Relaxed structures from a DFT study of Si on Ir's site at the 1/2⟨110⟩ 60° dislocation in Ir (Fm-3m)

They can include metastable forms and reference structures, such as a clean host or a free molecule. Learned potentials proposed many of the starting structures, and made any amorphous part.

The defect in the dipole's cell (Ir629Si), relaxed in PBEsol with the first 423 atoms held:
630
Lattice="41.2196 0 -0.6772 1.2199 26.5685 0.7014 0 0 8.1259" pbc="T T T"
Ir 24.336 1.26 -0.314
Ir 26.027 3.374 -0.24
Ir 32.51 5.323 -0.163
Ir 27.737 5.492 -0.171
Ir 22.82 5.698 -0.175
Ir 37.247 5.254 -0.142
Ir 34.148 7.5 -0.118
Ir 38.822 7.468 -0.115
Ir 29.502 7.641 -0.119
Ir 24.94 7.872 -0.109
Ir 20.484 8.04 -0.073
Ir 35.735 9.694 -0.085
Ir 40.367 9.702 -0.11
Ir 31.114 9.81 -0.072
Ir 26.536 10.019 -0.053
Ir 16.011 7.983 0.024
Ir 21.998 10.23 -0.01
Ir 28.119 12.183 -0.007
Ir 23.564 12.403 0.025
Ir 17.475 10.246 0.074
Ir 19.005 12.484 0.07
Ir 25.146 14.57 0.064
Ir 15.953 14.682 0.139
Ir 20.551 14.695 0.09
Ir 22.118 16.889 0.12
Ir 12.946 10.178 0.213
Ir 14.444 12.432 0.158
Ir 11.351 14.57 0.23
Ir 23.715 19.074 0.159
Ir 11.497 7.925 0.259
Ir 9.859 12.287 0.304
Ir 23.893 25.694 0.313
Ir 8.376 9.992 0.387
Ir 5.27 12.09 0.448
Ir 6.76 14.384 0.36
Ir 2.274 7.549 0.544
Ir 6.922 7.704 0.468
Ir 3.773 9.811 0.503
Ir 2.463 0.949 0.604
Ir 3.997 3.19 0.607
Ir 0.762 5.301 0.563
Ir 5.506 5.436 0.586
Ir 0.671 11.952 0.553
Ir 7.292 1.122 0.678
Ir 8.803 3.365 0.669
Ir 10.305 5.602 0.677
Ir 12.145 1.304 0.775
Ir 17.028 1.386 0.948
Ir 13.699 3.519 0.879
Ir 21.9 1.357 1.022
Ir 18.641 3.585 1.041
Ir 23.597 3.489 1.104
Ir 15.245 5.711 1.092
Ir 34.88 5.274 1.2
Ir 39.614 5.263 1.228
Ir 30.131 5.398 1.186
Ir 25.317 5.599 1.183
Ir 20.22 5.746 1.175
Ir 36.484 7.469 1.239
Ir 41.159 7.496 1.235
Ir 31.819 7.558 1.235
Ir 27.206 7.746 1.238
Ir 18.258 8.008 1.315
Ir 22.705 7.995 1.259
Ir 33.421 9.737 1.276
Ir 38.051 9.682 1.26
Ir 28.818 9.905 1.289
Ir 24.265 10.141 1.319
Ir 19.733 10.259 1.379
Ir 25.842 12.299 1.363
Ir 21.284 12.469 1.398
Ir 22.851 14.649 1.43
Ir 5.482 23.209 1.39
Ir 6.988 25.452 1.382
Ir 13.752 7.978 1.495
Ir 15.216 10.219 1.49
Ir 16.726 12.467 1.462
Ir 13.652 14.636 1.533
Ir 18.251 14.704 1.465
Ir 24.428 16.827 1.468
Ir 15.171 16.891 1.512
Ir 19.802 16.921 1.481
Ir 12.038 19.034 1.535
Ir 16.707 19.131 1.51
Ir 21.382 19.122 1.511
Ir 8.789 21.141 1.481
Ir 13.537 21.285 1.504
Ir 18.272 21.353 1.531
Ir 10.291 23.387 1.456
Ir 15.081 23.522 1.514
Ir 11.82 25.629 1.454
Ir 12.154 12.372 1.579
Ir 9.054 14.484 1.645
Ir 10.546 16.768 1.584
Ir 7.398 18.868 1.626
Ir 23.007 21.306 1.554
Ir 24.653 23.467 1.613
Ir 19.867 23.557 1.579
Ir 16.652 25.742 1.564
Ir 21.483 25.749 1.647
Ir 9.222 7.81 1.74
Ir 10.664 10.097 1.656
Ir 7.565 12.187 1.735
Ir 5.95 16.577 1.71
Ir 6.079 9.893 1.807
Ir 4.466 14.286 1.794
Ir 1.602 3.119 1.934
Ir 3.131 5.362 1.928
Ir 4.603 7.618 1.871
Ir 1.461 9.747 1.895
Ir 2.972 12.011 1.86
Ir 4.875 1.031 1.997
Ir 6.399 3.274 1.99
Ir 7.892 5.521 1.958
Ir 9.719 1.218 2.072
Ir 11.224 3.461 2.081
Ir 14.583 1.353 2.225
Ir 19.468 1.397 2.347
Ir 16.165 3.555 2.34
Ir 12.782 5.647 2.277
Ir 24.336 1.26 2.395
Ir 21.138 3.581 2.435
Ir 26.027 3.374 2.469
Ir 32.51 5.323 2.546
Ir 27.737 5.492 2.538
Ir 17.706 5.741 2.507
Ir 22.82 5.698 2.534
Ir 37.247 5.254 2.567
Ir 34.148 7.5 2.59
Ir 38.822 7.468 2.594
Ir 29.502 7.641 2.589
Ir 24.94 7.872 2.6
Ir 20.484 8.04 2.636
Ir 35.735 9.694 2.624
Ir 40.367 9.702 2.598
Ir 31.114 9.81 2.636
Ir 16.011 7.983 2.732
Ir 26.536 10.019 2.656
Ir 21.998 10.23 2.698
Ir 28.119 12.183 2.702
Ir 23.564 12.403 2.733
Ir 4.559 25.355 2.693
Ir 17.475 10.246 2.783
Ir 19.005 12.484 2.778
Ir 25.146 14.57 2.772
Ir 15.953 14.682 2.848
Ir 20.551 14.695 2.799
Ir 17.486 16.921 2.847
Ir 22.118 16.889 2.828
Ir 6.395 21.055 2.807
Ir 11.166 21.22 2.848
Ir 7.888 23.301 2.78
Ir 12.688 23.464 2.837
Ir 9.407 25.544 2.772
Ir 12.946 10.178 2.922
Ir 14.444 12.432 2.867
Ir 11.351 14.57 2.938
Ir 12.857 16.839 2.896
Ir 9.711 18.96 2.923
Ir 14.371 19.093 2.871
Ir 19.045 19.142 2.863
Ir 23.715 19.074 2.867
Ir 15.905 21.333 2.87
Ir 20.639 21.343 2.898
Ir 17.475 23.554 2.904
Ir 14.233 25.7 2.857
Ir 11.497 7.925 2.968
Ir 9.859 12.287 3.013
Ir 8.244 16.68 2.993
Ir 22.258 23.529 2.953
Ir 23.893 25.694 3.022
Ir 19.07 25.762 2.969
Ir 8.376 9.992 3.096
Ir 6.76 14.384 3.069
Ir 5.106 18.754 3.079
Ir 6.922 7.704 3.177
Ir 3.773 9.811 3.212
Ir 5.27 12.09 3.156
Ir 2.463 0.949 3.312
Ir 3.997 3.19 3.316
Ir 0.762 5.301 3.272
Ir 5.506 5.436 3.295
Ir 2.274 7.549 3.253
Ir 0.671 11.952 3.262
Ir 7.292 1.122 3.386
Ir 8.803 3.365 3.377
Ir 10.305 5.602 3.386
Ir 12.145 1.304 3.484
Ir 13.699 3.519 3.587
Ir 17.028 1.386 3.657
Ir 21.9 1.357 3.731
Ir 18.641 3.585 3.749
Ir 23.597 3.489 3.813
Ir 15.245 5.711 3.801
Ir 34.88 5.274 3.908
Ir 39.614 5.263 3.937
Ir 30.131 5.398 3.894
Ir 25.317 5.599 3.892
Ir 20.22 5.746 3.883
Ir 36.484 7.469 3.947
Ir 41.159 7.496 3.944
Ir 31.819 7.558 3.943
Ir 27.206 7.746 3.947
Ir 18.258 8.008 4.023
Ir 22.705 7.995 3.968
Ir 33.421 9.737 3.985
Ir 38.051 9.682 3.968
Ir 28.818 9.905 3.998
Ir 24.265 10.141 4.028
Ir 19.733 10.259 4.088
Ir 25.842 12.299 4.071
Ir 21.284 12.469 4.106
Ir 22.851 14.649 4.139
Ir 5.482 23.209 4.098
Ir 6.988 25.452 4.091
Ir 13.752 7.978 4.203
Ir 15.216 10.219 4.199
Ir 16.726 12.467 4.17
Ir 13.652 14.636 4.241
Ir 18.251 14.704 4.174
Ir 24.428 16.827 4.177
Ir 15.171 16.891 4.221
Ir 19.802 16.921 4.19
Ir 12.038 19.034 4.244
Ir 16.707 19.132 4.218
Ir 21.382 19.122 4.219
Ir 8.789 21.141 4.19
Ir 13.537 21.285 4.213
Ir 18.272 21.353 4.239
Ir 10.291 23.387 4.164
Ir 15.081 23.522 4.222
Ir 11.82 25.629 4.163
Ir 12.154 12.372 4.288
Ir 10.546 16.768 4.292
Ir 7.398 18.868 4.335
Ir 23.007 21.306 4.263
Ir 24.653 23.467 4.322
Ir 19.867 23.557 4.287
Ir 16.652 25.742 4.273
Ir 9.222 7.81 4.449
Ir 10.664 10.097 4.365
Ir 7.565 12.187 4.444
Ir 9.054 14.484 4.353
Ir 5.95 16.577 4.419
Ir 21.483 25.749 4.355
Ir 6.079 9.893 4.516
Ir 4.466 14.286 4.503
Ir 1.602 3.119 4.642
Ir 3.131 5.362 4.637
Ir 4.603 7.618 4.579
Ir 1.461 9.747 4.604
Ir 2.972 12.011 4.569
Ir 4.875 1.031 4.705
Ir 6.399 3.274 4.699
Ir 7.892 5.521 4.667
Ir 9.719 1.218 4.78
Ir 11.224 3.461 4.79
Ir 14.583 1.353 4.933
Ir 16.165 3.555 5.048
Ir 12.782 5.647 4.985
Ir 24.336 1.26 5.103
Ir 19.468 1.397 5.056
Ir 21.138 3.581 5.144
Ir 26.027 3.374 5.178
Ir 27.737 5.492 5.246
Ir 17.706 5.741 5.216
Ir 22.82 5.698 5.243
Ir 32.51 5.323 5.254
Ir 37.247 5.254 5.275
Ir 34.148 7.5 5.299
Ir 38.822 7.468 5.302
Ir 29.502 7.641 5.298
Ir 24.94 7.872 5.308
Ir 20.484 8.04 5.344
Ir 35.735 9.694 5.333
Ir 40.367 9.702 5.307
Ir 31.114 9.81 5.345
Ir 16.011 7.983 5.441
Ir 26.536 10.019 5.365
Ir 21.998 10.23 5.407
Ir 28.119 12.183 5.411
Ir 23.564 12.403 5.442
Ir 4.559 25.355 5.402
Ir 17.475 10.246 5.492
Ir 19.005 12.484 5.487
Ir 25.146 14.57 5.481
Ir 20.551 14.695 5.508
Ir 22.118 16.889 5.537
Ir 6.395 21.055 5.516
Ir 7.888 23.301 5.489
Ir 12.688 23.464 5.546
Ir 9.407 25.544 5.481
Ir 12.946 10.178 5.63
Ir 14.444 12.432 5.576
Ir 11.351 14.57 5.647
Ir 15.953 14.682 5.556
Ir 12.857 16.839 5.605
Ir 17.486 16.921 5.556
Ir 9.711 18.96 5.631
Ir 14.371 19.093 5.58
Ir 19.045 19.142 5.572
Ir 23.715 19.074 5.576
Ir 11.166 21.22 5.557
Ir 15.905 21.333 5.579
Ir 20.639 21.343 5.607
Ir 17.475 23.554 5.613
Ir 14.233 25.7 5.565
Ir 11.497 7.925 5.676
Ir 9.859 12.287 5.722
Ir 8.244 16.68 5.702
Ir 22.258 23.529 5.662
Ir 23.893 25.694 5.73
Ir 19.07 25.762 5.678
Ir 8.376 9.992 5.804
Ir 6.76 14.384 5.778
Ir 5.106 18.754 5.788
Ir 6.922 7.704 5.885
Ir 3.773 9.811 5.921
Ir 5.27 12.09 5.865
Ir 2.463 0.949 6.021
Ir 3.997 3.19 6.024
Ir 0.762 5.301 5.981
Ir 5.506 5.436 6.003
Ir 2.274 7.549 5.961
Ir 0.671 11.952 5.971
Ir 7.292 1.122 6.095
Ir 8.803 3.365 6.086
Ir 10.305 5.602 6.094
Ir 12.145 1.304 6.192
Ir 13.699 3.519 6.296
Ir 17.028 1.386 6.366
Ir 21.9 1.357 6.439
Ir 23.597 3.489 6.521
Ir 18.641 3.585 6.458
Ir 15.245 5.711 6.509
Ir 34.88 5.274 6.617
Ir 39.614 5.263 6.645
Ir 30.131 5.398 6.603
Ir 25.317 5.599 6.6
Ir 20.22 5.746 6.592
Ir 36.484 7.469 6.656
Ir 41.159 7.496 6.652
Ir 31.819 7.558 6.652
Ir 27.206 7.746 6.655
Ir 18.258 8.008 6.732
Ir 22.705 7.995 6.677
Ir 33.421 9.737 6.694
Ir 38.051 9.682 6.677
Ir 28.818 9.905 6.707
Ir 24.265 10.141 6.737
Ir 19.733 10.259 6.796
Ir 25.842 12.299 6.78
Ir 21.284 12.469 6.815
Ir 22.851 14.649 6.848
Ir 5.482 23.209 6.807
Ir 6.988 25.452 6.799
Ir 13.752 7.978 6.912
Ir 15.216 10.219 6.908
Ir 16.726 12.467 6.879
Ir 18.251 14.704 6.882
Ir 24.428 16.827 6.886
Ir 15.171 16.891 6.929
Ir 19.802 16.921 6.899
Ir 16.707 19.132 6.927
Ir 21.382 19.122 6.928
Ir 8.789 21.141 6.899
Ir 13.537 21.285 6.922
Ir 18.272 21.353 6.948
Ir 10.291 23.387 6.873
Ir 15.081 23.522 6.931
Ir 11.82 25.629 6.871
Ir 12.154 12.372 6.997
Ir 13.652 14.636 6.95
Ir 10.546 16.768 7.001
Ir 7.398 18.868 7.043
Ir 12.038 19.034 6.952
Ir 23.007 21.306 6.971
Ir 24.653 23.467 7.03
Ir 19.867 23.557 6.996
Ir 16.652 25.742 6.982
Ir 10.664 10.097 7.074
Ir 9.054 14.484 7.062
Ir 5.95 16.577 7.128
Ir 21.483 25.749 7.064
Ir 9.222 7.81 7.158
Ir 6.079 9.893 7.224
Ir 7.565 12.187 7.153
Ir 4.466 14.286 7.211
Ir 3.131 5.362 7.346
Ir 4.603 7.618 7.288
Ir 1.461 9.747 7.313
Ir 2.972 12.011 7.277
Ir 4.875 1.031 7.414
Ir 1.602 3.119 7.351
Ir 6.399 3.274 7.407
Ir 7.892 5.521 7.376
Ir 9.719 1.218 7.489
Ir 11.224 3.461 7.498
Ir 14.583 1.353 7.642
Ir 12.782 5.647 7.694
Ir 19.468 1.397 7.765
Ir 16.165 3.555 7.757
Ir 21.138 3.581 7.852
Ir 17.706 5.741 7.925
Ir 4.559 25.355 8.11
Ir 6.395 21.055 8.225
Ir 7.888 23.301 8.198
Ir 9.407 25.544 8.19
Ir 12.857 16.839 8.313
Ir 17.486 16.921 8.265
Ir 9.711 18.96 8.34
Ir 14.371 19.093 8.289
Ir 19.045 19.142 8.28
Ir 11.166 21.22 8.266
Ir 15.905 21.333 8.287
Ir 20.639 21.343 8.316
Ir 12.688 23.464 8.254
Ir 17.475 23.554 8.321
Ir 14.233 25.7 8.274
Ir 8.244 16.68 8.411
Ir 22.258 23.529 8.371
Ir 19.07 25.762 8.387
Ir 5.106 18.754 8.497
Ir 29.195 1.036 -0.289
Ir 34.02 0.862 -0.249
Ir 38.85 0.854 -0.181
Ir 35.643 3.055 -0.187
Ir 30.858 3.166 -0.218
Ir 40.425 3.067 -0.128
Ir 37.29 11.903 -0.066
Ir 38.82 14.135 -0.057
Ir 40.334 16.376 -0.082
Ir 41.801 18.621 -0.068
Ir 32.692 11.981 -0.034
Ir 34.263 14.157 0
Ir 29.707 14.352 0.033
Ir 35.814 16.364 0.028
Ir 31.281 16.507 0.073
Ir 26.727 16.74 0.105
Ir 32.857 18.635 0.115
Ir 37.313 18.576 0.08
Ir 28.339 18.899 0.152
Si 35.461 20.959 0.178
Ir 30.15 21.05 0.208
Ir 25.383 21.24 0.205
Ir 40.264 20.883 0.285
Ir 31.913 23.143 0.29
Ir 27.056 23.381 0.27
Ir 28.733 25.498 0.339
Ir 3.662 16.477 0.443
Ir 36.836 22.992 0.371
Ir 38.5 25.228 0.449
Ir 33.603 25.258 0.386
Ir 2.171 14.21 0.513
Ir 41.797 23.076 0.488
Ir 36.429 0.841 1.132
Ir 31.612 0.934 1.086
Ir 26.767 1.151 1.053
Ir 33.254 3.093 1.15
Ir 28.45 3.264 1.124
Ir 38.033 3.047 1.193
Ir 34.991 11.926 1.307
Ir 39.589 11.916 1.264
Ir 30.403 12.081 1.334
Ir 36.542 14.125 1.332
Ir 41.102 14.16 1.251
Ir 38.07 16.354 1.333
Ir 3.975 20.986 1.343
Ir 2.137 25.283 1.277
Ir 31.987 14.244 1.37
Ir 27.429 14.463 1.404
Ir 33.563 16.414 1.4
Ir 29.012 16.627 1.446
Ir 39.547 18.614 1.384
Ir 35.07 18.88 1.379
Ir 30.62 18.788 1.498
Ir 26.035 18.999 1.511
Ir 32.531 20.896 1.563
Ir 37.855 20.857 1.621
Ir 27.757 21.151 1.564
Ir 29.469 23.275 1.63
Ir 34.325 22.996 1.691
Ir 31.166 25.378 1.71
Ir 26.31 25.605 1.683
Ir 2.836 18.653 1.846
Ir 39.348 23.049 1.765
Ir 36.034 25.203 1.761
Ir 0.056 0.893 1.91
Ir 1.383 16.408 1.88
Ir 40.925 25.249 1.863
Ir 29.191 1.038 2.419
Ir 34.024 0.866 2.458
Ir 38.858 0.862 2.53
Ir 35.643 3.055 2.522
Ir 30.859 3.162 2.493
Ir 1.499 20.937 2.453
Ir 40.43 3.072 2.581
Ir 37.291 11.9 2.643
Ir 40.334 16.376 2.627
Ir 41.803 18.616 2.639
Ir 32.692 11.981 2.674
Ir 38.82 14.132 2.653
Ir 34.263 14.159 2.704
Ir 29.708 14.352 2.742
Ir 35.81 16.375 2.712
Ir 3.052 23.121 2.669
Ir 31.288 16.511 2.781
Ir 26.726 16.739 2.813
Ir 32.868 18.632 2.832
Ir 37.29 18.58 2.778
Ir 28.338 18.898 2.86
Ir 30.139 21.047 2.926
Ir 25.374 21.24 2.916
Ir 35.331 20.927 3.013
Ir 40.291 20.888 3.007
Ir 31.895 23.141 3.001
Ir 27.051 23.38 2.979
Ir 28.733 25.498 3.048
Ir 36.892 23.032 3.084
Ir 33.598 25.268 3.097
Ir 2.171 14.21 3.222
Ir 3.662 16.477 3.151
Ir 41.806 23.084 3.198
Ir 38.487 25.224 3.152
Ir 36.436 0.845 3.84
Ir 31.62 0.917 3.796
Ir 26.766 1.151 3.762
Ir 28.449 3.262 3.833
Ir 38.034 3.049 3.901
Ir 33.252 3.093 3.859
Ir 34.991 11.925 4.013
Ir 39.59 11.913 3.973
Ir 30.4 12.073 4.042
Ir 36.539 14.146 4.036
Ir 41.102 14.159 3.96
Ir 38.074 16.363 4.036
Ir 2.139 25.285 3.986
Ir 31.984 14.238 4.078
Ir 27.43 14.465 4.112
Ir 33.559 16.398 4.106
Ir 39.545 18.614 4.09
Ir 3.969 20.985 4.052
Ir 29.012 16.629 4.154
Ir 35.08 18.59 4.164
Ir 30.618 18.784 4.204
Ir 26.036 19 4.22
Ir 32.682 20.933 4.267
Ir 37.834 20.857 4.304
Ir 27.765 21.151 4.271
Ir 29.463 23.276 4.34
Ir 34.366 23.032 4.401
Ir 31.155 25.38 4.416
Ir 26.309 25.605 4.392
Ir 39.34 23.048 4.476
Ir 36.036 25.211 4.473
Ir 0.052 0.892 4.619
Ir 1.383 16.407 4.589
Ir 2.839 18.652 4.555
Ir 40.922 25.247 4.571
Ir 29.192 1.037 5.131
Ir 34.025 0.865 5.171
Ir 38.852 0.857 5.237
Ir 35.643 3.055 5.231
Ir 30.858 3.164 5.197
Ir 1.494 20.937 5.16
Ir 40.429 3.07 5.289
Ir 37.287 11.918 5.349
Ir 40.336 16.375 5.335
Ir 41.802 18.614 5.346
Ir 32.692 11.982 5.383
Ir 38.821 14.136 5.36
Ir 34.263 14.154 5.415
Ir 35.819 16.352 5.433
Ir 3.052 23.121 5.378
Ir 29.708 14.35 5.451
Ir 31.286 16.506 5.491
Ir 26.726 16.739 5.522
Ir 32.858 18.64 5.539
Ir 37.298 18.593 5.494
Ir 28.34 18.897 5.567
Ir 30.141 21.047 5.611
Ir 25.376 21.239 5.622
Ir 40.29 20.883 5.699
Ir 31.905 23.151 5.699
Ir 27.051 23.38 5.688
Ir 35.23 20.859 5.765
Ir 36.842 23.01 5.787
Ir 33.601 25.268 5.805
Ir 28.733 25.498 5.757
Ir 2.171 14.21 5.931
Ir 3.663 16.476 5.86
Ir 41.8 23.08 5.909
Ir 38.471 25.212 5.866
Ir 36.429 0.84 6.548
Ir 31.611 0.937 6.507
Ir 26.767 1.15 6.471
Ir 28.449 3.263 6.541
Ir 38.033 3.047 6.61
Ir 33.254 3.094 6.567
Ir 34.991 11.923 6.724
Ir 39.588 11.915 6.68
Ir 30.399 12.07 6.749
Ir 41.101 14.159 6.668
Ir 38.076 16.363 6.745
Ir 2.138 25.284 6.695
Ir 36.542 14.13 6.751
Ir 31.982 14.232 6.789
Ir 27.429 14.463 6.821
Ir 33.552 16.386 6.823
Ir 39.545 18.626 6.801
Ir 3.974 20.986 6.759
Ir 29.01 16.629 6.861
Ir 35.073 18.527 6.858
Ir 30.619 18.794 6.915
Ir 26.036 19 6.929
Ir 32.523 20.91 6.969
Ir 37.803 20.851 7.007
Ir 27.762 21.152 6.981
Ir 29.471 23.276 7.049
Ir 34.341 22.993 7.138
Ir 31.167 25.378 7.123
Ir 26.31 25.605 7.1
Ir 39.336 23.041 7.18
Ir 36.033 25.204 7.187
Ir 0.054 0.891 7.327
Ir 1.382 16.409 7.298
Ir 2.836 18.654 7.264
Ir 40.922 25.244 7.278
Ir 1.505 20.939 7.871
Ir 3.054 23.121 8.087
